Relaxed point defects in CsAuSiS3 (C2/m)

Each is one defect in a periodic cell, named by the atoms that it adds and removes. Nearby atoms may have rearranged, and its site needn't be the most stable one. Unless it was free, the lattice is the bulk crystal's, which may come from another functional.

S in place of one Cs atom (Au8Cs7S25Si8, charge +2, atomic moments summing to 0.7 μB), loosely relaxed in r2SCAN+rVV10:
48
Lattice="3.1835 7.1801 -7.2695 3.1835 -7.1801 -7.2695 -9.6896 0 -7.254" pbc="T T T"
Si 0.227 -0.002 -17.453
S -3.96 -3.534 -16.859
S -3.929 3.532 -16.866
S 2.207 0.011 -16.804
S -1.087 -1.562 -16.609
S -2.527 0 -16.604
S -1.08 1.558 -16.612
Au -6.46 -5.292 -14.584
Au -6.453 5.281 -14.576
Au -6.499 -1.759 -14.537
Au -0.168 -1.648 -14.501
Au -0.179 1.642 -14.498
Au -6.495 1.753 -14.529
Cs -3.02 -3.458 -13.035
Cs -3.029 3.444 -13.042
Cs 3.744 -0.003 -12.485
S -5.937 -5.334 -12.359
S 0.521 -1.8 -12.318
S -6.061 -1.718 -12.286
S -6.079 1.713 -12.274
S 0.518 1.801 -12.318
S -5.951 5.325 -12.346
S -2.528 -0.008 -12.192
Si -6.918 -3.573 -11.762
Si -6.939 3.566 -11.755
Si -0.416 0 -11.708
Si 3.62 -3.569 -10.096
Si 3.647 3.553 -10.091
Si -2.725 -0.007 -10.036
S 2.711 -5.391 -9.558
S 2.747 5.381 -9.556
S -3.655 -1.826 -9.482
S 2.716 -1.755 -9.518
S -0.609 0.005 -9.546
S 2.728 1.75 -9.512
S -3.652 1.816 -9.489
Cs -6.801 -0.005 -9.087
Cs -0.31 -3.544 -8.855
Cs -0.301 3.552 -8.905
Au -3.287 -1.736 -7.217
Au -3.287 1.735 -7.223
Cs 0.226 -0.005 -5.472
S 0.662 -3.617 -4.987
S -5.967 -0.007 -4.996
S 0.643 3.601 -4.99
S -2.931 -1.826 -4.941
S -2.932 1.834 -4.948
Si -3.813 0.005 -4.475

S in place of one Si atom (Au8Cs8S25Si7, charge +1, atomic moments summing to 0.7 μB), loosely relaxed in r2SCAN+rVV10:
48
Lattice="3.1835 7.1801 -7.2695 3.1835 -7.1801 -7.2695 -9.6896 0 -7.254" pbc="T T T"
S 0.303 -0.025 -17.163
S -3.972 -3.598 -16.85
S -3.927 3.553 -16.858
S -0.712 -1.784 -16.781
S -0.691 1.734 -16.762
S 3.016 0.127 -16.697
Cs -3.828 -0.01 -16.367
Au -6.478 -5.381 -14.557
Au -0.173 -1.786 -14.554
Au -0.161 1.773 -14.538
Au -6.475 5.346 -14.538
Cs -2.976 -3.598 -12.777
Cs 3.5 -0.001 -12.815
Cs -2.984 3.582 -12.786
S -6.013 -5.428 -12.307
S -6 -1.8 -12.307
S 0.386 -1.793 -12.328
S -6.032 1.778 -12.308
S 0.384 1.828 -12.312
S -6.029 5.405 -12.281
S -2.657 -0.006 -12.229
Si -6.924 -3.608 -11.755
Si -0.546 0.015 -11.753
Si -6.947 3.586 -11.754
Si 3.609 -3.587 -10.108
Si -2.834 0.005 -10.061
Si 3.646 3.57 -10.097
S 2.767 -5.454 -9.552
S -0.719 0.025 -9.588
S 2.682 1.781 -9.551
S -3.74 -1.812 -9.474
S 2.653 -1.81 -9.538
S -3.771 1.81 -9.502
S 2.771 5.394 -9.539
Cs -6.841 -0.029 -9.164
Cs -0.38 -3.529 -9.02
Cs -0.336 3.625 -9.038
Au 3.162 -1.881 -7.292
Au -3.281 1.746 -7.255
Au 3.156 1.858 -7.299
Au -3.28 -1.693 -7.22
Cs 0.358 -0.012 -5.535
S 0.658 -3.604 -4.994
S -2.75 -1.789 -4.984
S -2.743 1.867 -5.027
S 0.633 3.59 -4.998
S -5.706 0.002 -4.648
Si -3.473 0.051 -4.267

S in place of one Au atom (Au7Cs8S25Si8, charge +1), loosely relaxed in r2SCAN+rVV10:
48
Lattice="3.1835 7.1801 -7.2695 3.1835 -7.1801 -7.2695 -9.6896 0 -7.254" pbc="T T T"
Si 0.39 -0.007 -17.339
S -3.826 3.383 -17.073
S -0.518 -1.822 -16.792
S 2.493 0.008 -16.805
S -0.566 1.799 -16.835
S -3.884 -3.553 -16.73
Cs -3.563 -0.029 -16.148
Au -0.118 1.749 -14.568
Au -0.057 -1.763 -14.539
Au -6.483 -1.726 -14.527
Au -6.457 1.876 -14.506
Au -6.457 5.228 -14.505
S -6.205 -5.276 -12.996
Cs -2.853 -3.582 -12.736
Cs 3.392 -0.188 -12.678
Cs -2.916 3.61 -12.661
S 0.36 -1.831 -12.276
S -5.96 -1.733 -12.302
S 0.415 1.8 -12.327
S -2.634 0.026 -12.197
S -5.988 1.776 -12.245
S -6.127 5.393 -12.237
Si -6.98 -3.51 -11.929
Si -0.518 0.007 -11.739
Si -6.931 3.548 -11.645
Si 3.708 3.526 -10.125
Si -2.797 0.016 -10.026
Si 3.705 -3.505 -9.918
S -0.678 0.025 -9.567
S -3.703 -1.808 -9.488
S 2.643 -1.775 -9.487
S 2.764 1.755 -9.513
S 2.899 5.364 -9.518
S -3.707 1.819 -9.436
S 2.923 -5.424 -9.197
Cs -0.513 -3.558 -9.138
Cs -0.326 3.61 -9.107
Cs -6.733 -0.079 -8.998
S 2.121 -5.135 -7.346
Au -3.233 -1.753 -7.233
Au -3.168 1.765 -7.199
Cs 0.284 -0.045 -5.683
S 0.588 -3.569 -5.036
S -2.743 -1.814 -4.984
S -5.755 0.01 -4.964
S -2.693 1.806 -4.941
S 0.613 3.388 -4.771
Si -3.648 0.002 -4.43

S in place of one Au atom (Au7Cs8S25Si8, charge -1), loosely relaxed in r2SCAN+rVV10:
48
Lattice="3.1835 7.1801 -7.2695 3.1835 -7.1801 -7.2695 -9.6896 0 -7.254" pbc="T T T"
Si 0.375 0.003 -17.313
S -3.995 -3.556 -16.873
S -0.555 -1.804 -16.765
S 2.493 -0.009 -16.842
S -0.513 1.816 -16.732
S -4.03 3.701 -16.738
Cs -3.701 0.043 -16.358
Au -0.068 -1.748 -14.516
Au -0.018 1.739 -14.49
Cs 3.674 0.133 -12.906
Cs -3.069 -3.654 -12.806
Cs -2.926 3.561 -12.77
S -6.049 -1.827 -12.288
S 0.451 -1.813 -12.277
S -6.022 1.773 -12.272
S -5.938 5.39 -12.297
S -2.599 -0.036 -12.233
S 0.428 1.796 -12.234
S -6.053 -5.433 -12.123
Si -6.913 3.608 -11.756
Si -6.921 -3.646 -11.654
Si -0.49 -0.024 -11.711
Si 3.596 -3.528 -10.18
Si -2.848 -0.021 -10.071
Si 3.58 3.64 -10.045
S 2.674 -5.351 -9.691
S -3.803 -1.806 -9.514
S 2.702 -1.751 -9.532
S -0.74 -0.036 -9.547
S -3.757 1.801 -9.532
S 2.674 1.812 -9.507
S 2.597 5.423 -9.5
Cs -0.412 3.576 -9.04
Cs -0.277 -3.63 -8.924
Cs -6.995 0.114 -8.945
S 3.06 -5.248 -7.546
Au 3.176 -2.058 -7.285
Au -3.273 -1.751 -7.277
Au -3.281 1.737 -7.282
Au 3.173 1.862 -7.264
Au 3.175 5.336 -7.272
Cs 0.39 -0.026 -5.499
S 0.685 3.669 -5.074
S -2.764 -1.814 -5.033
S -2.778 1.804 -5.04
S 0.636 -3.571 -4.922
S -5.798 -0.013 -4.943
Si -3.683 -0.007 -4.471

Cs in place of one S atom (Au8Cs9S23Si8, charge +1), relaxed in r2SCAN+rVV10:
48
Lattice="3.1835 7.1801 -7.2695 3.1835 -7.1801 -7.2695 -9.6896 0 -7.254" pbc="T T T"
Cs -2.227 0.933 -19.299
S -4.02 3.121 -17.532
Si 0.577 0.021 -17.24
S -3.924 -3.703 -16.836
S -0.465 -1.736 -16.751
S 2.669 0.026 -16.743
S -0.343 1.854 -16.73
Cs -3.523 -0.123 -15.715
Au -6.375 5.083 -14.571
Au -0.039 -1.667 -14.49
Au -0.02 1.801 -14.458
Cs 3.435 -0.027 -12.824
Cs -2.748 -3.476 -12.593
Cs -2.844 3.578 -12.577
Si -7.373 -3.486 -12.398
S -6.325 -1.651 -12.39
S -5.991 1.622 -12.36
S -5.965 5.116 -12.317
S 0.397 -1.759 -12.236
S 0.365 1.854 -12.203
S -2.646 0.025 -12.138
Si -0.531 0.038 -11.651
Si -6.941 3.37 -11.722
Si 3.523 3.438 -10.306
Si 3.645 -3.639 -10.078
Si -2.848 0.012 -9.964
S 2.81 -1.74 -9.703
S 2.579 1.7 -9.592
S -3.741 -1.823 -9.451
S -0.733 0.035 -9.491
S 2.886 5.296 -9.549
S 2.739 -5.397 -9.378
S -3.784 1.811 -9.414
Cs -6.857 -0.133 -9.197
Cs -0.334 -3.501 -8.982
Cs -0.342 3.617 -8.967
Au 3.096 -1.566 -7.431
Au 3.172 1.748 -7.362
Au -3.222 -1.744 -7.203
Au -3.215 1.774 -7.184
Au 2.751 -4.615 -7.132
Cs 0.25 0.042 -5.598
S 0.136 -3.514 -5.17
S -2.673 -1.781 -4.965
S 0.659 3.464 -4.977
S -5.587 0.004 -4.881
S -2.656 1.89 -4.947
Si -3.486 0.051 -4.378

Cs in place of one S atom (Au8Cs9S23Si8, charge +3), relaxed in r2SCAN+rVV10:
48
Lattice="3.1835 7.1801 -7.2695 3.1835 -7.1801 -7.2695 -9.6896 0 -7.254" pbc="T T T"
S -3.988 -3.621 -16.925
S -0.355 -1.796 -16.928
S -0.35 1.796 -16.939
S -3.992 3.616 -16.917
Cs -3.706 0.002 -16.517
Si 0.544 0.001 -16.425
S 2.725 0.01 -16.333
Au 0.014 -1.697 -14.612
Au 0.009 1.706 -14.62
Cs -3.072 -3.306 -12.955
Cs -3.085 3.286 -12.925
Cs 3.568 0.003 -12.678
S -6.048 -5.331 -12.361
S 0.385 -1.791 -12.353
S -6.056 -1.727 -12.37
S -6.08 1.723 -12.388
S 0.372 1.812 -12.359
S -6.061 5.328 -12.373
S -2.68 -0.007 -12.098
S -0.012 -5.341 -12.026
S -0.067 5.351 -12.022
Si -6.988 -3.522 -11.807
Si -7.001 3.52 -11.816
Si -0.549 0.008 -11.726
Si 3.585 -3.593 -10.16
Si 3.584 3.592 -10.171
Si -2.776 -0.003 -9.926
S 2.677 -5.418 -9.604
S 2.697 -1.769 -9.616
S -0.635 0.013 -9.568
S 2.686 1.769 -9.635
S 2.677 5.418 -9.621
Cs -6.929 -0.001 -9.547
S -3.686 -1.806 -9.317
S -3.7 1.791 -9.314
Cs -0.277 -3.456 -8.814
Cs -0.278 3.476 -8.803
Au 3.188 -5.35 -7.364
Au 3.188 -1.81 -7.373
Au 3.164 1.809 -7.389
Au 3.173 5.348 -7.376
Au -3.386 -1.635 -7.05
Au -3.374 1.63 -7.049
Cs -6.534 -0.009 -5.668
Cs 0.333 -0.003 -5.646
S 0.6 -3.57 -5.071
S 0.585 3.569 -5.061
Si -3.231 0.006 -3.87

Cs in place of one S atom (Au8Cs9S23Si8, charge -1), relaxed in r2SCAN+rVV10:
48
Lattice="3.1835 7.1801 -7.2695 3.1835 -7.1801 -7.2695 -9.6896 0 -7.254" pbc="T T T"
Si 0.417 0.034 -17.126
S -4.042 -3.383 -16.917
S 2.538 0.14 -16.653
S -0.6 1.807 -16.664
S -0.478 -1.79 -16.595
Cs -3.793 0.133 -16.333
S -4.089 3.554 -16.132
Au -6.327 -2.384 -14.576
Au -0.196 1.821 -14.402
Au -0.068 -1.618 -14.337
Cs -3.047 3.694 -12.766
S -5.52 -3.217 -12.611
Cs 3.314 0.073 -12.556
Si -7.09 -4.789 -12.265
S -6.046 2.015 -12.327
S -6.086 5.645 -12.26
S 0.235 1.98 -12.151
Cs -2.399 -3.531 -12.068
S 0.39 -1.617 -12.077
S -2.722 0.044 -12.049
Si -6.996 3.812 -11.789
Si -0.61 0.159 -11.563
Cs -6.698 -0.88 -10.655
Si 3.524 -3.547 -10.159
Si -2.914 0.045 -9.883
Si 3.788 3.635 -9.895
S 2.803 -5.456 -9.769
S 2.591 1.884 -9.532
S 2.737 5.478 -9.52
S 2.573 -1.807 -9.438
S -0.811 0.204 -9.394
S -4.042 1.738 -9.365
S -3.676 -1.833 -9.311
Cs -0.3 3.755 -8.886
Cs -0.337 -3.509 -8.537
Cs -7.308 1.094 -7.483
Au 2.382 -5.273 -7.321
Au 3.079 1.943 -7.293
Au 3.114 5.596 -7.264
Au -3.382 1.712 -7.157
Au -3.261 -1.705 -7.054
Cs 0.228 0.119 -5.724
S 0.598 3.762 -5.074
S -2.68 1.832 -4.969
S 0.771 -3.449 -4.791
S -2.706 -1.754 -4.825
S -5.715 0.009 -4.742
Si -3.598 0.062 -4.278

Cs in place of one S atom (Au8Cs9S23Si8, charge -3), loosely relaxed in r2SCAN+rVV10:
48
Lattice="3.1835 7.1801 -7.2695 3.1835 -7.1801 -7.2695 -9.6896 0 -7.254" pbc="T T T"
Si -0.156 0.083 -17.698
S 2.076 0.076 -17.355
S -4.07 -3.84 -16.587
S -0.73 -1.724 -16.579
S -0.735 1.907 -16.642
Cs -3.732 0.144 -16.129
S -4.176 3.61 -16.004
Au -0.052 1.923 -14.464
Au -6.425 -1.867 -14.448
Au 0.022 -1.695 -14.44
Cs -5.03 -6.345 -13.469
Cs -2.587 -3.54 -12.672
Cs -2.859 3.739 -12.717
Cs 3.576 0.092 -12.457
S -5.918 -2.259 -12.253
S -2.427 0.029 -12.276
S 0.623 -1.733 -12.205
S 0.568 1.878 -12.23
Si -7.212 -4.118 -12.116
S -5.988 1.662 -12.118
S -6.018 5.226 -11.919
Si -0.329 0.069 -11.703
Si -6.951 3.409 -11.463
Si -2.674 0.035 -10.105
Si 3.521 -3.706 -9.957
S -3.514 -1.824 -9.613
S -3.612 1.852 -9.635
Si 3.637 3.655 -9.621
S 2.538 -5.459 -9.481
S 2.772 -1.791 -9.461
Cs -6.682 -0.349 -9.455
S -0.59 0.074 -9.547
Cs -0.462 -3.66 -9.27
S 2.554 1.821 -9.302
Cs -0.49 3.768 -9.272
S 2.509 5.408 -9.106
Au -2.965 -1.877 -7.361
Au -3.003 1.911 -7.411
Au 2.179 -4.577 -7.167
Au 3.078 1.692 -7.077
Au 2.997 5.163 -6.885
S -5.226 0.011 -6.284
Cs 0.374 -0.056 -5.407
S -2.546 1.845 -5.152
S -2.581 -1.775 -5.077
Si -3.687 0.042 -4.883
S 0.685 3.494 -4.841
S 0.442 -3.363 -4.493

Cs in place of one S atom (Au8Cs9S23Si8, charge +2, atomic moments summing to 0.5 μB), loosely relaxed in r2SCAN+rVV10:
48
Lattice="3.1835 7.1801 -7.2695 3.1835 -7.1801 -7.2695 -9.6896 0 -7.254" pbc="T T T"
S -3.976 -3.599 -16.949
S -0.329 -1.776 -16.907
S -0.328 1.791 -16.9
S -3.978 3.595 -16.947
Cs -3.663 0.001 -16.544
Si 0.617 0.007 -16.359
S 2.75 0.006 -16.3
Au -0.007 -1.72 -14.581
Au -0.007 1.736 -14.574
Cs -3.072 -3.308 -12.91
Cs -3.081 3.297 -12.898
Cs 3.528 0 -12.715
S -6.051 -5.343 -12.397
S -6.083 -1.725 -12.384
S -6.098 1.723 -12.394
S -6.052 5.341 -12.4
S 0.352 -1.804 -12.316
S 0.352 1.815 -12.309
S -2.687 -0.004 -12.091
S -0.177 -5.341 -12.025
S -0.21 5.342 -12.021
Si -6.99 -3.538 -11.837
Si -6.996 3.538 -11.84
Si -0.556 0.004 -11.701
Si 3.596 -3.579 -10.185
Si 3.596 3.576 -10.191
Si -2.792 -0.001 -9.917
S 2.699 -5.406 -9.642
S 2.703 -1.759 -9.636
S 2.696 1.757 -9.646
S 2.701 5.403 -9.647
Cs -6.898 -0.001 -9.471
S -0.653 0.006 -9.539
S -3.695 -1.807 -9.329
S -3.699 1.803 -9.329
Cs -0.306 -3.49 -8.899
Cs -0.31 3.503 -8.89
Au 3.196 -5.353 -7.4
Au 3.182 -1.797 -7.391
Au 3.166 1.795 -7.4
Au 3.19 5.347 -7.403
Au -3.431 -1.642 -7.047
Au -3.429 1.633 -7.049
Cs 0.284 0 -5.654
Cs -6.456 -0.001 -5.508
S 0.597 -3.588 -5.092
S 0.591 3.591 -5.086
Si -2.931 -0.003 -3.835

Cs in place of one S atom (Au8Cs9S23Si8, charge -2, atomic moments summing to 0.5 μB), loosely relaxed in r2SCAN+rVV10:
48
Lattice="3.1835 7.1801 -7.2695 3.1835 -7.1801 -7.2695 -9.6896 0 -7.254" pbc="T T T"
Si 0.243 -0.026 -17.617
S 2.362 0.074 -17.11
S -0.67 1.813 -16.99
S -0.56 -1.819 -16.757
S -4.026 -3.782 -16.577
Cs -3.726 0.109 -16.179
S -4.16 3.586 -16.084
Au -0.14 1.826 -14.742
Au 0.042 -1.734 -14.561
Au -6.452 -1.897 -14.428
Au -6.596 1.69 -14.307
Au -6.619 5.229 -14.147
Cs -5.078 -6.214 -13.149
Cs -2.634 -3.451 -12.76
Cs -2.896 3.628 -12.819
Cs 3.476 0.091 -12.5
S 0.404 1.877 -12.49
S 0.502 -1.73 -12.299
S -2.582 0.033 -12.319
S -6.013 -2.292 -12.214
Si -7.352 -4.12 -12.124
S -5.976 1.652 -12.086
S -5.945 5.234 -11.936
Si -0.462 0.08 -11.842
Si -6.904 3.428 -11.455
Si -2.749 0.038 -10.139
Si 3.563 -3.668 -9.96
S -0.636 0.119 -9.683
S -3.575 -1.812 -9.585
S -3.7 1.819 -9.581
Si 3.616 3.642 -9.637
S 2.599 -5.436 -9.49
S 2.778 -1.773 -9.454
Cs -6.726 -0.29 -9.273
S 2.56 1.802 -9.284
Cs -0.438 3.682 -9.282
Cs -0.441 -3.545 -9.228
S 2.535 5.416 -9.103
Au -3.056 1.821 -7.369
Au -3.019 -1.752 -7.341
Au 2.164 -4.606 -7.188
S -5.372 0.01 -5.659
Cs 0.476 -0.049 -5.307
S -2.514 -1.752 -5.084
S -2.501 1.879 -5.131
S 0.738 3.545 -4.844
Si -3.51 0.065 -4.695
S 0.317 -3.38 -4.508

Si in place of one S atom (Au8Cs8S23Si9, charge -2), relaxed in r2SCAN+rVV10:
48
Lattice="3.1835 7.1801 -7.2695 3.1835 -7.1801 -7.2695 -9.6896 0 -7.254" pbc="T T T"
Si 0.32 0.082 -17.372
S 2.435 0.045 -16.851
S -3.982 -3.631 -16.846
S -0.575 -1.75 -16.82
S -3.959 3.643 -16.772
S -0.583 1.871 -16.74
Cs -3.703 0.015 -16.363
Au -0.091 -1.696 -14.569
Au -6.436 -5.454 -14.479
Au -0.007 1.763 -14.512
Cs -3.032 -3.535 -12.819
Cs -3.002 3.608 -12.835
Cs 3.534 0.05 -12.656
S 0.395 -1.788 -12.316
S -6.113 -1.739 -12.26
S -6.047 1.683 -12.257
S -6.014 5.354 -12.253
Si -5.843 -5.759 -12.237
S -2.622 0.02 -12.237
S 0.404 1.831 -12.238
Si -6.804 -3.786 -11.785
Si -0.512 0.016 -11.732
Si -6.931 3.533 -11.743
Si 3.594 -3.64 -10.108
Si -2.837 0.016 -10.075
Si 3.671 3.637 -10.071
S 2.665 -5.415 -9.596
S -0.728 -0.007 -9.563
S -3.77 -1.781 -9.523
S 2.722 -1.8 -9.543
S -3.735 1.84 -9.533
S 2.69 1.834 -9.499
S 2.681 5.428 -9.501
Cs -0.312 -3.602 -8.992
Cs -6.888 0.015 -9.035
Cs -0.357 3.631 -9.033
Au 3.17 -1.824 -7.271
Au -3.273 -1.736 -7.276
Au -3.265 1.765 -7.282
Au 3.171 1.798 -7.255
Au 3.167 5.413 -7.249
Cs 0.351 -0.036 -5.369
S -2.792 -1.817 -5.027
S -5.79 0.086 -4.987
S -2.739 1.805 -5.047
S 0.654 3.591 -5.02
S 0.642 -3.565 -4.932
Si -3.691 0.01 -4.475

Si in place of one S atom (Au8Cs8S23Si9, charge -1, atomic moments summing to 0.3 μB), relaxed in r2SCAN+rVV10:
48
Lattice="3.1835 7.1801 -7.2695 3.1835 -7.1801 -7.2695 -9.6896 0 -7.254" pbc="T T T"
Si 0.331 0.056 -17.361
S 2.445 0.038 -16.855
S -3.991 -3.624 -16.837
S -0.578 -1.765 -16.811
S -0.569 1.86 -16.76
S -3.961 3.637 -16.763
Cs -3.678 0.002 -16.282
Au -0.083 -1.706 -14.563
Au -6.434 -5.437 -14.505
Au -6.503 -1.841 -14.505
Au -0.043 1.783 -14.523
Cs -2.982 -3.535 -12.801
Cs -2.987 3.611 -12.808
Cs 3.517 0.002 -12.687
Si -5.87 -5.702 -12.256
S 0.397 -1.787 -12.311
S -6.045 1.719 -12.257
S 0.417 1.833 -12.266
S -6.027 5.358 -12.267
S -6.06 -1.724 -12.247
S -2.62 0.027 -12.246
Si -6.832 -3.671 -11.74
Si -0.511 0.023 -11.741
Si -6.952 3.546 -11.733
Si 3.583 -3.635 -10.096
Si -2.834 0.022 -10.08
Si 3.66 3.606 -10.057
S 2.655 -5.423 -9.602
S -0.723 0.013 -9.576
S -3.751 -1.786 -9.526
S 2.712 -1.803 -9.512
S -3.747 1.837 -9.537
S 2.704 1.798 -9.501
S 2.686 5.405 -9.517
Cs -0.373 3.62 -9.061
Cs -0.343 -3.583 -9.027
Cs -6.872 0.006 -9.044
Au -3.266 -1.73 -7.278
Au -3.268 1.77 -7.288
Au 3.169 1.804 -7.253
Au 3.17 5.365 -7.265
Cs 0.342 -0.033 -5.391
S -2.795 -1.801 -5.026
S -5.801 0.057 -4.982
S -2.761 1.824 -5.048
S 0.635 3.59 -5.002
S 0.674 -3.624 -4.933
Si -3.695 0.024 -4.479

Au in place of one S atom (Au9Cs8S23Si8, charge +1), relaxed in r2SCAN+rVV10:
48
Lattice="3.1835 7.1801 -7.2695 3.1835 -7.1801 -7.2695 -9.6896 0 -7.254" pbc="T T T"
Si 0.409 -0.138 -17.579
S -0.419 1.782 -17.111
S -0.634 -1.83 -16.962
S 2.462 -0.072 -16.967
S -4.002 3.536 -16.842
S -3.89 -3.574 -16.688
Cs -3.702 -0.017 -16.074
Au -0.258 1.767 -14.803
Au -0.072 -1.706 -14.733
Au -6.512 -1.713 -14.396
Au -6.43 -4.904 -13.824
Cs -2.789 -3.52 -13.079
Cs -3.055 3.586 -12.859
Cs 3.439 -0.054 -12.686
S 0.263 1.828 -12.567
S 0.381 -1.777 -12.478
S -2.721 -0.029 -12.348
S -6.072 1.844 -12.252
S -6.044 -1.692 -12.156
S -6.232 5.448 -12.224
Si -0.597 0.005 -11.933
Si -6.957 -3.543 -11.774
Si -7.031 3.597 -11.6
Au -5.313 -5.27 -11.496
Si -2.839 -0.045 -10.167
Si 3.576 3.558 -10.06
Si 3.654 -3.588 -9.757
S -0.708 0.008 -9.77
S -3.707 -1.876 -9.6
S -3.751 1.75 -9.558
S 2.638 1.762 -9.508
S 2.693 5.381 -9.501
S 2.73 -1.735 -9.399
Cs -0.365 -3.573 -9.209
Cs -0.431 3.556 -9.214
Cs -6.851 -0.032 -8.977
S 2.78 -5.288 -8.839
Au -3.19 -1.815 -7.362
Au -3.162 1.685 -7.335
Au 3.077 1.897 -7.241
Au 3.068 5.275 -7.231
Cs 0.33 -0.036 -5.473
S -5.727 -0.067 -5.183
S -2.71 -1.863 -5.111
S -2.705 1.78 -5.073
S 0.612 -3.641 -4.964
Si -3.616 -0.046 -4.594
S 0.522 3.424 -4.65

Au in place of one S atom (Au9Cs8S23Si8, charge -1), loosely relaxed in r2SCAN+rVV10:
48
Lattice="3.1835 7.1801 -7.2695 3.1835 -7.1801 -7.2695 -9.6896 0 -7.254" pbc="T T T"
Si 0.316 -0.002 -17.346
S 2.433 0.023 -16.879
S -4.041 -3.596 -16.785
S -0.585 -1.813 -16.761
S -0.604 1.804 -16.785
S -4.01 3.698 -16.488
Cs -3.727 0.04 -16.297
Au -0.041 -1.744 -14.527
Au -0.073 1.76 -14.545
Au -6.511 5.507 -14.458
Au -6.48 -1.954 -14.358
Cs -3.019 -3.602 -12.859
Cs -2.985 3.602 -12.82
Cs 3.544 0.112 -12.723
Au -5.971 -5.502 -12.519
S 0.481 -1.787 -12.285
S -2.569 -0.029 -12.278
S 0.427 1.838 -12.297
S -6.06 1.859 -12.228
S -5.972 5.482 -12.197
S -5.959 -1.753 -12.121
Si -0.465 0.012 -11.752
Si -6.942 3.689 -11.675
Si -6.722 -3.648 -11.412
Si 3.547 -3.624 -10.108
Si -2.796 -0.012 -10.115
S 2.579 -5.449 -9.921
Si 3.641 3.629 -9.939
S -0.692 0.01 -9.589
S -3.718 1.81 -9.62
S -3.689 -1.825 -9.533
S 2.696 1.795 -9.462
S 2.636 5.411 -9.457
S 2.663 -1.856 -9.35
Cs -0.368 -3.619 -9.078
Cs -6.748 0.024 -9.129
Cs -0.379 3.605 -9.047
Au 3.229 -6.009 -7.697
Au -3.334 1.748 -7.358
Au -3.236 -1.74 -7.283
Au 3.137 1.886 -7.21
Cs 0.348 -0.025 -5.504
S -2.877 1.835 -5.116
S -2.812 -1.787 -5.025
S -5.876 -0.004 -4.975
S 0.667 3.789 -4.996
S 0.814 -3.586 -4.793
Si -3.753 0.023 -4.508

Au in place of one S atom (Au9Cs8S23Si8, charge -3), loosely relaxed in r2SCAN+rVV10:
48
Lattice="3.1835 7.1801 -7.2695 3.1835 -7.1801 -7.2695 -9.6896 0 -7.254" pbc="T T T"
Au -2.525 1.497 -18.784
Si -0.729 0.242 -17.854
S -3.959 -3.622 -16.859
S -0.721 -1.676 -16.846
S 2.82 -0.066 -16.688
S -3.947 3.448 -16.266
Cs -3.742 -0.05 -15.95
Au -0.109 -1.52 -14.649
Au 0.138 1.745 -14.491
Au -6.471 5.27 -14.517
Cs 3.606 0.015 -12.954
Cs -2.897 3.623 -12.807
Cs -2.894 -3.583 -12.672
Si -6.952 -3.96 -12.529
S -6.122 -1.927 -12.438
S 0.439 -1.768 -12.41
S -5.971 5.322 -12.276
S -2.571 0.029 -12.212
S -5.984 1.66 -12.204
S 0.467 1.813 -12.211
Si -0.451 0.004 -11.731
Si -6.873 3.508 -11.745
Si 3.643 -3.675 -10.212
Si -2.776 0.023 -10.04
Si 3.862 3.463 -9.874
S 2.824 -5.517 -9.734
S 2.735 -1.821 -9.739
S -0.661 -0.033 -9.561
S -3.334 -5.174 -9.46
S -3.702 -1.778 -9.518
S -3.675 1.836 -9.481
S 2.793 5.274 -9.518
S 2.686 1.716 -9.441
Cs -0.243 -3.674 -9.133
Cs -6.849 -0.149 -9.063
Cs -0.349 3.66 -9.101
Au 2.777 -4.726 -7.458
Au 3.11 -1.766 -7.446
Au -3.236 -1.734 -7.251
Au 3.129 1.632 -7.187
Au -3.24 1.699 -7.218
Cs 0.289 -0.169 -5.411
S 0.742 3.531 -5.108
S -2.813 -1.827 -4.994
S -5.714 0.034 -5.018
S -2.749 1.753 -4.981
S 0.623 -3.753 -4.798
Si -3.677 -0.027 -4.188

Au in place of one S atom (Au9Cs8S23Si8, charge -2, atomic moments summing to 0.5 μB), loosely relaxed in r2SCAN+rVV10:
48
Lattice="3.1835 7.1801 -7.2695 3.1835 -7.1801 -7.2695 -9.6896 0 -7.254" pbc="T T T"
Au -2.455 1.213 -19.281
Si -0.703 0.277 -17.993
S -0.798 -1.603 -16.959
S -3.904 -3.63 -16.811
S -0.406 2.048 -16.822
S -3.942 3.435 -16.822
S 2.744 -0.046 -16.652
Cs -3.78 -0.015 -16.103
Au -0.156 -1.452 -14.755
Au 0.042 1.757 -14.6
Cs 3.51 -0.088 -13.077
Cs -2.884 3.665 -12.776
Cs -2.845 -3.535 -12.735
S 0.39 -1.745 -12.51
S -6.08 -1.929 -12.257
S 0.459 1.827 -12.328
S -6.046 5.283 -12.326
S -2.608 0.079 -12.207
S -5.984 1.673 -12.231
Si -6.917 -3.905 -12.025
Si -0.473 0.032 -11.799
Si -6.926 3.477 -11.704
Si 3.699 3.454 -10.054
Si 3.663 -3.702 -10.029
Si -2.739 0.056 -10.028
S 2.74 -1.864 -9.554
S -0.612 -0.012 -9.627
S 2.755 5.277 -9.562
S -3.654 -1.744 -9.476
S 2.642 1.705 -9.467
S 2.839 -5.495 -9.389
S -3.628 1.858 -9.408
Cs -0.29 -3.7 -9.059
Cs -0.397 3.666 -9.122
Cs -6.809 -0.111 -8.967
Au 3.168 -1.876 -7.266
Au 3.198 5.17 -7.315
Au -3.182 -1.695 -7.213
Au 3.14 1.716 -7.219
Au -3.141 1.715 -7.148
Au 3.059 -4.807 -7.046
Cs 0.328 -0.142 -5.332
S -5.616 0.085 -5.072
S 0.59 -3.809 -4.96
S -2.765 -1.813 -4.955
S -2.654 1.777 -4.899
S 0.659 3.454 -4.937
Si -3.611 -0.002 -4.16
